Relaxed point defects in InP (F-43m)

Each is one defect in a periodic cell, named by the atoms that it adds and removes. Nearby atoms may have rearranged, and its site needn't be the most stable one. Unless it was free, the lattice is the bulk crystal's, which may come from another functional.

W in place of one In atom (In26P27W, charge +1, atomic moments summing to 1.6 μB), relaxed in r2SCAN+rVV10:
54
Lattice="-8.8286 0 8.8286 0 8.8286 8.8286 -8.8286 8.8286 0" pbc="T T T"
In -2.939 2.945 0.033
In -5.88 5.887 0.027
In -2.943 0.034 2.943
In -0.029 2.947 2.94
In -5.883 2.954 2.948
In -8.804 5.887 2.947
In -5.885 8.814 2.942
In -2.949 5.89 2.95
P -4.412 4.412 4.416
P -7.358 7.362 4.424
P -10.294 10.296 4.425
In -5.885 0.034 5.885
In -8.8 2.946 5.889
In -2.944 2.954 5.882
In -11.767 5.895 5.891
In -5.88 5.889 5.877
In -0.025 5.889 5.882
In -8.827 8.832 5.897
In -2.944 8.814 5.886
In -5.894 11.773 5.895
P -7.359 4.427 7.358
P -10.298 7.357 7.358
P -4.425 7.361 7.358
P -13.229 10.296 7.361
P -7.357 10.297 7.36
P -10.295 13.233 7.362
In -5.89 2.946 8.795
In -8.829 5.901 8.829
In -2.948 5.888 8.801
In -11.759 8.832 8.829
In -5.897 8.831 8.829
In -8.828 11.763 8.828
W -8.824 17.621 8.832
P -16.294 10.201 10.188
P -10.219 16.27 10.215
P -10.298 4.428 10.3
P -13.23 7.362 10.3
P -7.358 7.358 10.3
P -10.297 10.298 10.3
P -4.426 10.297 10.298
P -13.246 13.238 10.301
P -7.36 13.231 10.297
In -5.89 5.896 11.766
In -8.83 8.832 11.761
In -11.764 11.773 11.761
P -10.299 7.362 13.236
P -13.243 10.318 13.243
P -7.361 10.297 13.233
P -16.182 13.239 13.241
P -10.303 13.238 13.245
P -13.241 16.188 13.244
P -13.238 13.238 16.185
P -10.187 10.195 16.303
P -16.265 16.27 16.27

W in place of one In atom (In26P27W, charge -1), relaxed in r2SCAN+rVV10:
54
Lattice="-8.8286 0 8.8286 0 8.8286 8.8286 -8.8286 8.8286 0" pbc="T T T"
In -5.88 2.942 2.947
P -4.412 4.418 4.416
P -7.357 7.353 4.414
P -10.305 10.298 4.411
In -2.945 2.945 5.883
In -5.887 5.892 5.889
In -8.833 8.834 5.876
P -7.354 4.413 7.356
P -10.299 7.354 7.355
P -4.412 7.352 7.362
P -13.244 10.298 7.351
P -7.357 10.294 7.359
P -10.303 13.237 7.357
W -8.826 0.013 8.825
In -8.83 5.883 8.828
In -11.778 8.834 8.823
In -5.878 8.833 8.833
In -14.735 11.745 8.838
In -8.829 11.781 8.828
In -11.733 14.743 8.85
P -16.289 10.191 10.201
P -10.155 16.298 10.167
P -10.301 4.413 10.304
P -13.24 7.353 10.298
P -7.357 7.355 10.301
P -10.298 10.295 10.3
P -4.409 10.295 10.31
P -13.245 13.244 10.29
P -7.352 13.234 10.305
In -8.843 14.738 11.74
In -11.726 17.623 11.731
In -11.768 5.893 11.77
In -14.729 8.837 11.753
In -8.825 8.833 11.78
In -17.644 11.75 11.753
In -11.771 11.783 11.764
In -14.706 14.721 11.779
P -10.298 7.354 13.246
P -13.244 10.319 13.242
P -7.348 10.295 13.247
P -16.192 13.247 13.245
P -10.298 13.243 13.242
P -13.244 16.215 13.244
In -11.76 8.837 14.729
In -14.72 11.784 14.717
In -8.836 11.75 14.73
In -11.782 14.72 14.704
In -17.64 14.742 14.752
In -14.756 17.624 14.759
P -13.242 13.244 16.191
P -10.203 10.199 16.282
P -16.319 16.294 16.326
In -11.754 11.75 17.65
In -14.746 14.739 17.642

W in place of one In atom (In26P27W, charge -3), relaxed in r2SCAN+rVV10:
54
Lattice="-8.8286 0 8.8286 0 8.8286 8.8286 -8.8286 8.8286 0" pbc="T T T"
P -4.401 4.412 4.408
P -7.339 7.356 4.408
P -10.3 10.299 4.389
In -5.883 5.886 5.894
In -8.818 8.846 5.859
In -11.762 11.761 5.884
P -13.258 10.292 7.338
P -10.304 13.254 7.339
P -7.343 4.384 7.353
P -4.392 7.34 7.363
P -10.29 7.36 7.35
P -7.344 10.315 7.351
W -8.879 0.182 8.77
In -8.819 5.87 8.817
In -11.785 8.842 8.822
In -5.857 8.846 8.818
In -8.818 11.817 8.826
In -14.733 11.711 8.884
In -11.675 14.787 8.893
P -10.019 16.361 10.068
P -16.272 10.126 10.209
P -10.287 4.388 10.293
P -13.244 7.36 10.303
P -7.345 7.358 10.29
P -10.293 10.309 10.295
P -4.375 10.291 10.301
P -7.329 13.249 10.318
P -13.233 13.257 10.274
In -11.752 5.888 11.749
In -17.588 11.722 11.742
In -8.859 14.784 11.711
In -11.652 17.558 11.668
In -8.821 8.841 11.779
In -14.716 8.874 11.765
In -5.87 11.75 11.767
In -11.776 11.797 11.777
In -14.678 14.72 11.782
P -10.28 7.339 13.241
P -13.228 10.317 13.245
P -16.187 13.264 13.233
P -10.297 13.275 13.226
P -13.236 16.255 13.227
P -7.334 10.286 13.257
In -11.769 8.815 14.693
In -14.693 11.804 14.695
In -8.856 11.759 14.691
In -11.79 14.733 14.682
In -17.583 14.786 14.788
In -14.805 17.546 14.81
P -10.29 10.231 16.168
P -13.251 13.285 16.182
P -16.419 16.364 16.445
In -11.772 11.764 17.601
In -14.778 14.791 17.616

W in place of one In atom (In26P27W, charge -2, atomic moments summing to 0.6 μB), relaxed in r2SCAN+rVV10:
54
Lattice="-8.8286 0 8.8286 0 8.8286 8.8286 -8.8286 8.8286 0" pbc="T T T"
P -4.413 4.413 4.416
P -7.356 7.346 4.412
P -10.309 10.292 4.401
In -5.889 5.889 5.896
In -8.83 8.835 5.87
In -11.777 11.759 5.884
P -13.259 10.291 7.349
P -10.309 13.236 7.348
P -7.353 4.397 7.358
P -4.403 7.347 7.364
P -10.3 7.354 7.358
P -7.355 10.299 7.356
W -8.841 0.096 8.817
In -8.829 5.873 8.827
In -11.788 8.835 8.827
In -5.871 8.836 8.829
In -8.828 11.793 8.829
In -14.734 11.733 8.865
In -11.707 14.76 8.869
P -10.093 16.32 10.115
P -16.265 10.168 10.227
P -10.299 4.397 10.305
P -13.249 7.349 10.301
P -7.356 7.354 10.3
P -10.301 10.299 10.302
P -4.394 10.289 10.309
P -7.344 13.236 10.314
P -13.239 13.251 10.288
In -8.859 14.755 11.723
In -11.694 17.579 11.699
In -11.764 5.889 11.765
In -14.724 8.842 11.766
In -8.827 8.836 11.786
In -17.623 11.736 11.758
In -11.779 11.786 11.777
In -5.879 11.756 11.774
In -14.698 14.717 11.785
P -13.239 10.308 13.246
P -16.191 13.251 13.247
P -10.301 13.255 13.238
P -13.244 16.228 13.241
P -10.293 7.345 13.251
P -7.346 10.29 13.259
In -11.762 8.835 14.72
In -14.706 11.786 14.708
In -8.855 11.751 14.718
In -11.79 14.721 14.698
In -17.618 14.757 14.774
In -14.789 17.579 14.79
P -10.239 10.204 16.239
P -13.248 13.256 16.191
P -16.376 16.32 16.388
In -11.762 11.749 17.627
In -14.768 14.758 17.626

W in place of one In atom (In26P27W, atomic moments summing to 0.8 μB), relaxed in r2SCAN+rVV10:
54
Lattice="-8.8286 0 8.8286 0 8.8286 8.8286 -8.8286 8.8286 0" pbc="T T T"
In -2.922 2.925 0.006
In -5.88 2.947 2.949
In -0.019 2.943 2.94
In -8.815 5.902 2.928
In -11.741 8.819 2.922
In -5.895 8.828 2.934
P -4.413 4.419 4.416
P -7.354 7.358 4.423
P -10.298 10.298 4.421
In -8.811 2.944 5.888
In -2.947 2.949 5.881
In -11.774 5.896 5.883
In -5.883 5.89 5.89
In -0.014 5.901 5.899
In -8.828 8.835 5.889
In -2.933 8.828 5.896
In -5.886 11.777 5.894
P -7.358 4.42 7.361
P -10.3 7.359 7.357
P -4.415 7.357 7.362
P -13.246 10.299 7.352
P -7.353 10.297 7.361
P -10.298 13.233 7.357
In -5.909 2.923 8.826
In -8.828 5.899 8.828
In -11.775 8.836 8.822
In -5.882 8.835 8.835
In -8.828 11.772 8.828
In -11.753 14.725 8.829
In -5.901 14.723 8.829
W -8.825 17.647 8.829
P -16.302 10.193 10.211
P -10.19 16.278 10.184
P -10.298 4.422 10.297
P -13.24 7.358 10.297
P -7.356 7.359 10.302
P -10.301 10.297 10.297
P -4.41 10.297 10.308
P -13.251 13.239 10.294
P -7.356 13.232 10.303
In -11.775 5.891 11.768
In -5.882 5.895 11.773
In -8.828 8.836 11.769
In -11.771 11.778 11.76
P -10.3 7.359 13.236
P -13.241 10.316 13.243
P -7.356 10.298 13.241
P -16.183 13.244 13.248
P -10.302 13.246 13.237
P -13.243 16.203 13.244
In -14.743 17.647 14.738
P -13.232 13.238 16.19
P -10.185 10.195 16.279
P -16.296 16.273 16.303

W in place of one In atom (In26P27W, charge +2, atomic moments summing to 0.8 μB), relaxed in r2SCAN+rVV10:
54
Lattice="-8.8286 0 8.8286 0 8.8286 8.8286 -8.8286 8.8286 0" pbc="T T T"
In -5.868 5.871 0.043
In -2.949 2.965 0.053
In -2.953 0.046 2.957
In -5.887 2.957 2.953
In -0.052 2.975 2.968
In -8.789 5.883 2.953
In -2.956 5.887 2.95
In -5.876 8.797 2.963
P -4.411 4.407 4.416
P -7.361 7.359 4.431
P -10.283 10.286 4.432
In -5.876 0.045 5.873
In -8.776 2.979 5.856
In -2.938 2.956 5.877
In -11.768 5.904 5.896
In -5.874 5.885 5.877
In -0.043 5.882 5.872
In -8.821 8.826 5.911
In -2.954 8.795 5.864
In -5.894 11.768 5.904
P -7.367 4.433 7.362
P -10.3 7.359 7.361
P -4.424 7.363 7.359
P -13.23 10.292 7.363
P -7.353 10.296 7.363
P -10.286 13.227 7.366
In -5.881 2.963 8.778
In -8.828 5.917 8.829
In -2.96 5.872 8.784
In -11.757 8.83 8.83
In -5.898 8.83 8.827
In -8.826 11.751 8.829
W -8.824 17.621 8.832
P -16.302 10.169 10.163
P -10.236 16.291 10.188
P -10.289 4.435 10.298
P -13.232 7.365 10.299
P -7.353 7.36 10.299
P -10.3 10.297 10.297
P -4.425 10.293 10.298
P -13.251 13.238 10.304
P -7.366 13.226 10.295
In -8.833 8.828 11.746
In -5.89 5.902 11.761
In -11.766 11.768 11.751
P -10.294 7.361 13.226
P -13.242 10.327 13.243
P -7.37 10.288 13.228
P -16.168 13.244 13.247
P -10.321 13.245 13.238
P -13.243 16.185 13.244
P -13.233 13.237 16.18
P -10.178 10.16 16.334
P -16.255 16.286 16.297

W in place of one In atom (In26P27W, charge +3), loosely relaxed in HSE06:
54
Lattice="-8.8286 0 8.8286 0 8.8286 8.8286 -8.8286 8.8286 0" pbc="T T T"
In -2.988 2.994 0.081
In -5.865 5.871 0.062
In -5.88 2.954 2.95
In -2.969 0.071 2.971
In -0.075 2.986 2.98
In -8.769 5.869 2.965
In -2.953 5.883 2.955
In -5.858 8.773 2.97
P -4.41 4.404 4.417
P -7.36 7.361 4.431
P -10.282 10.279 4.437
In -8.751 2.99 5.844
In -2.983 8.769 5.848
In -5.856 0.071 5.857
In -2.944 2.952 5.882
In -11.762 5.906 5.895
In -5.874 5.881 5.873
In -0.062 5.87 5.863
In -8.818 8.823 5.917
In -5.906 11.771 5.902
P -7.368 4.435 7.371
P -10.299 7.358 7.357
P -4.432 7.363 7.365
P -13.218 10.279 7.373
P -7.357 10.3 7.358
P -10.285 13.221 7.371
In -5.847 2.986 8.751
In -8.828 5.924 8.828
In -2.965 5.869 8.764
In -11.738 8.824 8.838
In -5.918 8.827 8.821
In -8.826 11.745 8.831
W -8.822 17.611 8.835
P -16.35 10.16 10.128
P -10.198 16.307 10.189
P -10.286 4.435 10.289
P -13.225 7.362 10.297
P -7.356 7.358 10.302
P -10.298 10.301 10.3
P -4.434 10.28 10.288
P -13.242 13.246 10.308
P -7.365 13.222 10.292
In -8.836 8.827 11.74
In -5.895 5.904 11.761
In -11.757 11.77 11.752
P -10.293 7.364 13.228
P -13.246 10.331 13.242
P -7.37 10.28 13.224
P -16.177 13.246 13.244
P -10.313 13.244 13.242
P -13.241 16.183 13.243
P -13.245 13.247 16.174
P -16.291 16.309 16.293
P -10.122 10.141 16.373

W in place of one In atom (In26P27W, charge +2, atomic moments summing to 0.9 μB), relaxed in HSE06:
54
Lattice="-8.8286 0 8.8286 0 8.8286 8.8286 -8.8286 8.8286 0" pbc="T T T"
In -5.871 5.875 0.044
In -2.944 2.958 0.054
In -8.789 5.887 2.949
In -2.953 0.051 2.955
In -5.889 2.956 2.953
In -0.054 2.972 2.966
In -2.95 5.887 2.95
In -5.88 8.795 2.956
P -4.412 4.41 4.416
P -7.361 7.361 4.427
P -10.283 10.286 4.431
In -5.877 0.051 5.875
In -8.775 2.976 5.859
In -2.937 2.955 5.877
In -11.77 5.901 5.896
In -5.878 5.886 5.878
In -0.044 5.883 5.875
In -8.821 8.827 5.911
In -2.949 8.793 5.872
In -5.889 11.767 5.902
P -7.368 4.432 7.363
P -10.303 7.36 7.358
P -4.424 7.362 7.358
P -13.227 10.295 7.361
P -7.352 10.299 7.361
P -10.287 13.228 7.366
In -5.885 2.956 8.775
In -8.829 5.918 8.828
In -2.957 5.875 8.783
In -11.758 8.83 8.831
In -5.898 8.831 8.827
In -8.826 11.753 8.83
W -8.821 17.615 8.833
P -16.308 10.163 10.154
P -10.236 16.3 10.182
P -10.288 4.433 10.295
P -13.232 7.362 10.301
P -7.352 7.359 10.3
P -10.302 10.3 10.297
P -4.426 10.295 10.298
P -13.251 13.236 10.295
P -7.366 13.23 10.296
In -8.834 8.829 11.745
In -5.888 5.9 11.762
In -11.77 11.767 11.753
P -10.293 7.364 13.23
P -13.241 10.314 13.244
P -7.371 10.288 13.229
P -16.171 13.243 13.249
P -10.316 13.245 13.236
P -13.243 16.19 13.245
P -13.233 13.236 16.189
P -10.171 10.151 16.345
P -16.256 16.295 16.301

W in place of one In atom (In26P27W, charge -1), relaxed in HSE06:
54
Lattice="-8.8286 0 8.8286 0 8.8286 8.8286 -8.8286 8.8286 0" pbc="T T T"
W -0.003 0.007 0.003
In -5.883 2.938 2.945
P -4.413 4.416 4.415
P -7.355 7.353 4.41
P -10.303 10.3 4.409
In -2.945 2.941 5.885
In -5.887 5.893 5.89
In -8.83 8.833 5.874
P -7.352 4.41 7.354
P -10.3 7.354 7.356
P -4.408 7.354 7.359
P -13.249 10.299 7.354
P -7.356 10.296 7.358
P -10.303 13.24 7.354
In -8.829 5.88 8.828
In -11.782 8.833 8.825
In -5.876 8.833 8.832
In -14.74 11.743 8.845
In -8.828 11.783 8.829
In -11.73 14.747 8.851
P -16.287 10.189 10.197
P -10.164 16.295 10.172
P -10.301 4.41 10.305
P -13.247 7.353 10.301
P -7.357 7.354 10.302
P -10.299 10.296 10.301
P -4.405 10.297 10.305
P -13.242 13.245 10.286
P -7.35 13.239 10.305
In -14.735 8.844 11.749
In -17.639 11.742 11.745
In -8.847 14.743 11.736
In -11.724 17.626 11.728
In -11.768 5.893 11.77
In -8.826 8.833 11.783
In -11.773 11.785 11.768
In -14.705 14.717 11.78
P -13.244 10.311 13.242
P -16.199 13.245 13.244
P -10.292 13.245 13.241
P -13.241 16.215 13.242
P -10.299 7.353 13.251
P -7.351 10.298 13.253
In -11.752 8.844 14.734
In -8.843 11.747 14.737
In -14.717 11.785 14.714
In -11.782 14.717 14.705
In -17.635 14.747 14.756
In -14.756 17.624 14.759
P -13.243 13.242 16.197
P -10.2 10.195 16.282
P -16.317 16.3 16.322
In -11.745 11.744 17.643
In -14.752 14.745 17.636

W in place of one In atom (In26P27W, charge -3), relaxed in HSE06:
54
Lattice="-8.8286 0 8.8286 0 8.8286 8.8286 -8.8286 8.8286 0" pbc="T T T"
P -4.402 4.407 4.41
P -7.342 7.353 4.403
P -10.303 10.299 4.386
In -5.882 5.889 5.893
In -8.818 8.846 5.856
In -11.758 11.759 5.889
P -10.293 7.362 7.349
P -13.262 10.293 7.338
P -10.301 13.26 7.34
P -7.342 4.386 7.353
P -4.389 7.34 7.365
P -7.345 10.314 7.35
W -8.88 0.183 8.767
In -8.821 5.871 8.816
In -11.789 8.843 8.822
In -5.854 8.845 8.818
In -8.817 11.819 8.825
In -14.739 11.709 8.888
In -11.668 14.793 8.899
P -10.018 16.367 10.068
P -16.272 10.119 10.207
P -10.287 4.389 10.297
P -13.248 7.357 10.3
P -7.345 7.358 10.291
P -10.292 10.311 10.295
P -4.374 10.291 10.304
P -13.236 13.259 10.268
P -7.331 13.257 10.315
In -17.585 11.714 11.735
In -8.868 14.788 11.704
In -11.653 17.554 11.668
In -11.755 5.89 11.752
In -8.821 8.842 11.781
In -14.719 8.872 11.761
In -11.778 11.801 11.778
In -5.874 11.752 11.762
In -14.68 14.717 11.783
P -10.277 7.336 13.244
P -13.226 10.314 13.246
P -16.194 13.262 13.23
P -10.292 13.272 13.23
P -13.239 16.255 13.229
P -7.332 10.288 13.258
In -11.761 8.817 14.701
In -14.691 11.806 14.693
In -8.857 11.755 14.698
In -11.79 14.729 14.681
In -17.575 14.79 14.794
In -14.809 17.547 14.812
P -10.288 10.231 16.171
P -13.244 13.279 16.185
P -16.417 16.368 16.445
In -11.764 11.759 17.602
In -14.781 14.793 17.604

Ce in place of one In atom (CeIn26P27, charge +1), loosely relaxed in r2SCAN+rVV10:
54
Lattice="-8.8286 0 8.8286 0 8.8286 8.8286 -8.8286 8.8286 0" pbc="T T T"
In -5.901 3.021 2.929
In -3.025 0.084 3.007
In -8.858 5.833 3.053
P -4.423 4.47 4.406
P -7.382 7.397 4.405
P -10.311 10.341 4.421
In -5.821 0.084 5.803
In -8.819 2.906 5.948
In -2.949 3.011 5.878
In -11.759 5.899 5.899
In -5.904 5.932 5.875
In -8.847 8.869 5.891
P -13.234 10.342 7.345
P -7.365 4.444 7.351
P -10.301 7.38 7.357
P -4.434 7.391 7.357
P -7.368 10.329 7.36
P -10.296 13.304 7.36
In -11.71 2.906 8.841
In -5.908 2.962 8.802
In -14.603 5.833 8.801
In -3.06 5.843 8.814
In -8.832 5.915 8.826
In -11.766 8.87 8.811
In -5.902 8.864 8.834
In -8.838 11.809 8.819
Ce -8.707 17.181 8.948
P -10.305 4.444 10.293
P -13.251 7.398 10.277
P -7.359 7.377 10.298
P -16.212 10.324 10.271
P -10.297 10.329 10.29
P -4.439 10.343 10.3
P -13.285 13.2 10.317
P -7.384 13.319 10.274
P -10.538 16.023 10.503
In -8.853 2.961 11.747
In -11.78 5.932 11.755
In -5.898 5.905 11.758
In -14.707 8.876 11.779
In -8.822 8.864 11.755
In -11.773 11.773 11.777
P -10.298 7.391 13.225
P -7.359 10.343 13.22
P -16.167 13.199 13.199
P -13.24 16.175 13.245
P -13.22 10.294 13.265
P -10.311 13.177 13.314
In -8.839 5.842 14.596
In -14.709 11.772 14.713
In -11.734 8.856 14.752
P -15.979 16.021 15.949
P -13.173 13.176 16.176
P -10.182 10.203 16.307

Ce in place of one In atom (CeIn26P27, charge -1, atomic moments summing to 1.6 μB), loosely relaxed in r2SCAN+rVV10:
54
Lattice="-8.8286 0 8.8286 0 8.8286 8.8286 -8.8286 8.8286 0" pbc="T T T"
In -2.934 2.948 0.013
In -0.023 2.95 2.939
In -5.898 2.98 2.937
In -2.985 0.036 2.974
In -8.854 5.855 3.002
P -4.408 4.424 4.422
P -7.364 7.372 4.406
P -10.308 10.311 4.416
In -5.847 0.034 5.844
In -8.816 2.942 5.898
In -11.774 5.899 5.887
In -5.889 5.911 5.875
In -8.832 8.841 5.882
In -11.753 11.781 5.904
P -7.348 4.433 7.347
P -10.3 7.367 7.358
P -4.419 7.365 7.355
P -13.238 10.31 7.351
P -7.365 10.314 7.357
P -10.299 13.269 7.356
In -5.888 2.947 8.809
In -3.002 5.849 8.829
In -14.66 5.855 8.814
In -8.832 5.889 8.825
In -11.774 8.84 8.827
In -5.887 8.845 8.825
In -8.829 11.797 8.828
Ce -8.765 17.444 8.875
P -10.313 4.437 10.31
P -13.251 7.373 10.297
P -7.361 7.367 10.293
P -10.297 10.312 10.293
P -4.432 10.321 10.305
P -13.272 13.216 10.299
P -7.366 13.277 10.296
P -16.108 10.417 10.379
P -10.509 16.021 10.481
In -11.782 5.916 11.775
In -5.893 5.893 11.76
In -8.828 8.842 11.771
In -14.693 8.869 11.795
In -11.77 11.786 11.769
P -10.297 7.366 13.243
P -7.352 10.315 13.231
P -16.185 13.217 13.207
P -13.245 16.188 13.234
P -13.225 10.319 13.263
P -10.31 13.213 13.283
In -8.821 5.846 14.655
In -11.762 8.851 14.724
In -14.717 11.79 14.714
P -15.992 16.013 15.971
P -10.334 10.368 16.157
P -13.207 13.214 16.181

Ce in place of one In atom (CeIn26P27, charge -3, atomic moments summing to 1.4 μB), loosely relaxed in r2SCAN+rVV10:
54
Lattice="-8.8286 0 8.8286 0 8.8286 8.8286 -8.8286 8.8286 0" pbc="T T T"
In -2.79 2.519 0.306
In -5.938 3.029 2.951
P -4.418 4.451 4.431
P -7.379 7.356 4.382
P -10.324 10.28 4.426
In -2.941 2.959 5.899
In -5.91 5.917 5.914
In -8.848 8.797 5.89
In -2.795 8.803 6.03
In -5.765 11.729 5.981
P -7.324 4.334 7.34
P -10.293 7.272 7.37
P -4.461 7.366 7.386
P -13.218 10.276 7.374
P -7.374 10.267 7.383
P -10.304 13.279 7.376
In -8.858 5.748 8.833
In -11.757 8.774 8.847
In -8.836 11.782 8.84
In -2.925 5.963 8.884
In -5.958 8.766 8.89
In -14.67 11.758 8.904
P -10.303 16.448 10.113
P -7.365 7.206 10.319
P -13.286 7.348 10.304
P -16.178 10.307 10.318
P -10.279 10.266 10.318
P -13.172 13.221 10.342
P -7.405 13.311 10.296
P -10.326 4.387 10.383
P -4.61 10.201 10.479
In -8.929 14.934 11.573
In -11.753 5.938 11.774
In -8.794 8.761 11.755
In -14.722 8.88 11.785
In -17.616 11.764 11.802
In -14.681 14.642 11.844
In -11.81 17.574 11.806
In -11.734 11.727 11.872
P -10.199 13.361 13.09
P -7.238 10.2 13.186
P -10.255 7.334 13.255
P -13.201 10.204 13.295
P -16.134 13.167 13.339
P -13.158 16.037 13.352
In -8.678 11.813 14.444
In -11.723 14.442 14.835
In -17.58 14.735 14.751
In -14.664 17.544 14.753
P -10.795 11.128 15.496
P -16.203 16.226 16.249
P -13.157 13.067 16.437
Ce -9.174 9.565 17.028
In -14.719 14.685 17.585

Ce in place of one In atom (CeIn26P27, charge -2, atomic moments summing to 1.9 μB), loosely relaxed in r2SCAN+rVV10:
54
Lattice="-8.8286 0 8.8286 0 8.8286 8.8286 -8.8286 8.8286 0" pbc="T T T"
In -3.006 2.957 0.111
P -4.405 4.41 4.407
P -7.351 7.339 4.397
P -10.284 10.283 4.429
In -8.71 2.989 5.779
In -5.887 5.876 5.892
In -14.68 8.782 5.898
In -8.805 8.808 5.892
In -11.752 11.774 5.888
In -2.804 8.696 6.018
P -7.296 4.364 7.387
P -10.264 7.315 7.374
P -4.445 7.303 7.402
P -13.207 10.283 7.362
P -7.339 10.286 7.374
P -10.287 13.26 7.356
In -8.804 5.825 8.838
In -11.744 8.804 8.84
In -8.816 11.789 8.827
In -5.896 8.797 8.856
In -14.668 11.725 8.901
In -11.745 14.717 8.887
P -10.293 16.314 10.189
P -10.256 4.374 10.347
P -13.244 7.34 10.294
P -7.324 7.284 10.321
P -16.144 10.253 10.325
P -10.268 10.287 10.307
P -13.177 13.188 10.349
P -7.365 13.292 10.286
P -4.45 10.262 10.361
In -5.903 11.792 11.747
In -8.877 14.84 11.652
In -11.749 5.881 11.757
In -14.672 8.842 11.802
In -8.788 8.798 11.753
In -17.576 11.725 11.794
In -14.667 14.66 11.806
In -11.749 17.615 11.782
In -11.724 11.721 11.869
P -10.242 7.309 13.204
P -7.285 10.261 13.207
P -10.208 13.312 13.165
P -13.165 10.186 13.308
P -16.123 13.183 13.29
P -13.19 16.134 13.28
In -14.604 11.722 14.749
In -17.587 14.711 14.719
In -11.726 14.617 14.751
P -10.881 11.03 15.571
P -16.259 16.285 16.177
P -13.287 13.289 16.274
Ce -9.237 9.45 17.188
In -14.802 14.815 17.603

Ce in place of one In atom (CeIn26P27, atomic moments summing to 0.9 μB), loosely relaxed in r2SCAN+rVV10:
54
Lattice="-8.8286 0 8.8286 0 8.8286 8.8286 -8.8286 8.8286 0" pbc="T T T"
In -2.868 2.879 0.015
Ce -8.549 8.419 0.276
In -5.915 3.001 2.915
P -4.438 4.454 4.39
P -7.395 7.394 4.369
P -10.327 10.327 4.397
In -5.918 5.935 5.847
In -2.969 2.979 5.86
In -11.762 5.885 5.895
In -8.855 8.862 5.869
In -8.816 2.878 5.963
P -7.359 4.451 7.34
P -4.441 7.37 7.346
P -13.259 10.327 7.331
P -10.323 13.27 7.334
P -10.303 7.376 7.353
P -7.376 10.313 7.352
In -5.872 3.003 8.801
In -3.046 5.835 8.802
In -8.832 5.909 8.825
In -5.9 8.849 8.825
In -11.786 8.862 8.803
In -8.852 11.801 8.805
P -10.317 4.451 10.298
P -13.287 7.394 10.263
P -7.356 7.367 10.3
P -10.305 10.313 10.283
P -4.44 10.322 10.3
P -13.263 13.214 10.321
P -7.392 13.299 10.266
P -16.094 10.479 10.39
P -10.56 15.992 10.477
In -11.81 5.936 11.74
In -8.856 3.002 11.784
In -5.89 5.895 11.767
In -8.83 8.848 11.757
In -14.671 8.91 11.814
In -3.016 8.86 11.808
In -11.767 11.773 11.777
In -8.898 14.646 11.855
P -10.31 7.369 13.218
P -7.357 10.322 13.219
P -16.164 13.214 13.222
P -13.237 16.169 13.249
P -13.182 10.303 13.303
P -10.301 13.159 13.329
In -8.853 5.835 14.611
In -5.849 8.86 14.642
In -14.709 11.773 14.717
In -11.705 8.842 14.781
P -16.003 15.988 15.926
P -13.157 13.158 16.184
P -10.17 10.191 16.321
In -14.63 14.645 17.59

Ce in place of one In atom (CeIn26P27, charge +1), relaxed in HSE06:
54
Lattice="-8.8286 0 8.8286 0 8.8286 8.8286 -8.8286 8.8286 0" pbc="T T T"
In -2.929 2.942 0.022
In -5.896 2.977 2.935
In -3.004 0.05 2.99
In -0.028 2.98 2.954
In -8.827 5.838 3.013
P -4.423 4.438 4.406
P -7.369 7.382 4.408
P -10.307 10.317 4.417
In -5.837 0.05 5.825
In -8.809 2.943 5.901
In -2.952 2.974 5.875
In -11.76 5.896 5.898
In -5.895 5.91 5.874
In -8.84 8.851 5.889
In -5.889 11.772 5.892
P -13.238 10.318 7.349
P -7.359 4.437 7.352
P -10.3 7.37 7.357
P -4.427 7.373 7.354
P -7.364 10.312 7.357
P -10.304 13.26 7.352
In -5.873 2.98 8.799
In -14.643 5.837 8.834
In -3.02 5.843 8.801
In -8.831 5.904 8.826
In -5.899 8.845 8.829
In -11.768 8.851 8.818
In -8.836 11.787 8.821
Ce -8.752 17.427 8.903
P -10.305 4.437 10.299
P -13.247 7.381 10.29
P -7.36 7.366 10.297
P -10.299 10.312 10.293
P -4.431 10.317 10.299
P -16.156 10.37 10.327
P -13.26 13.225 10.316
P -7.37 13.267 10.288
P -10.451 16.068 10.426
In -11.782 5.91 11.764
In -5.897 5.902 11.76
In -14.684 8.849 11.801
In -8.828 8.845 11.758
In -11.765 11.772 11.768
P -10.301 7.374 13.231
P -7.36 10.316 13.228
P -16.169 13.224 13.225
P -13.24 16.171 13.245
P -13.224 10.313 13.262
P -10.309 13.211 13.278
In -8.853 5.843 14.637
In -11.764 8.835 14.722
P -16.055 16.066 16.036
P -10.258 10.283 16.232
P -13.207 13.211 16.178

Ce in place of one In atom (CeIn26P27, atomic moments summing to 0.9 μB), loosely relaxed in HSE06:
54
Lattice="-8.8286 0 8.8286 0 8.8286 8.8286 -8.8286 8.8286 0" pbc="T T T"
In -2.934 2.942 0.011
In -2.99 0.015 2.975
In -8.837 5.837 3
P -4.43 4.426 4.4
P -7.362 7.369 4.407
P -10.312 10.312 4.406
In -5.852 0.014 5.838
In -8.82 2.941 5.897
In -2.957 2.962 5.87
In -11.771 5.886 5.886
In -5.892 5.904 5.877
In -8.843 8.841 5.874
In -5.886 11.773 5.891
P -13.25 10.312 7.344
P -10.308 13.249 7.348
P -7.354 4.429 7.354
P -10.306 7.363 7.352
P -4.416 7.358 7.358
P -7.366 10.3 7.352
In -5.869 2.979 8.819
In -14.655 5.836 8.823
In -2.995 5.845 8.825
In -8.835 5.896 8.823
In -11.783 8.842 8.814
In -5.894 8.833 8.824
In -8.84 11.778 8.818
Ce -8.75 17.478 8.905
P -10.303 4.429 10.304
P -13.249 7.368 10.297
P -7.36 7.356 10.298
P -10.306 10.3 10.292
P -4.426 10.301 10.298
P -13.252 13.226 10.312
P -7.369 13.25 10.289
P -16.074 10.431 10.408
P -10.476 16.022 10.468
In -8.835 2.977 11.786
In -11.779 5.904 11.766
In -5.891 5.889 11.766
In -8.833 8.833 11.763
In -14.674 8.858 11.812
In -11.766 11.773 11.772
In -5.901 11.782 11.758
P -10.298 7.358 13.242
P -7.36 10.301 13.233
P -16.173 13.226 13.233
P -13.244 16.175 13.241
P -13.214 10.307 13.272
P -10.299 13.208 13.278
In -8.83 5.845 14.661
In -11.759 8.841 14.728
P -16.013 16.02 16.011
P -10.312 10.34 16.178
P -13.208 13.208 16.186
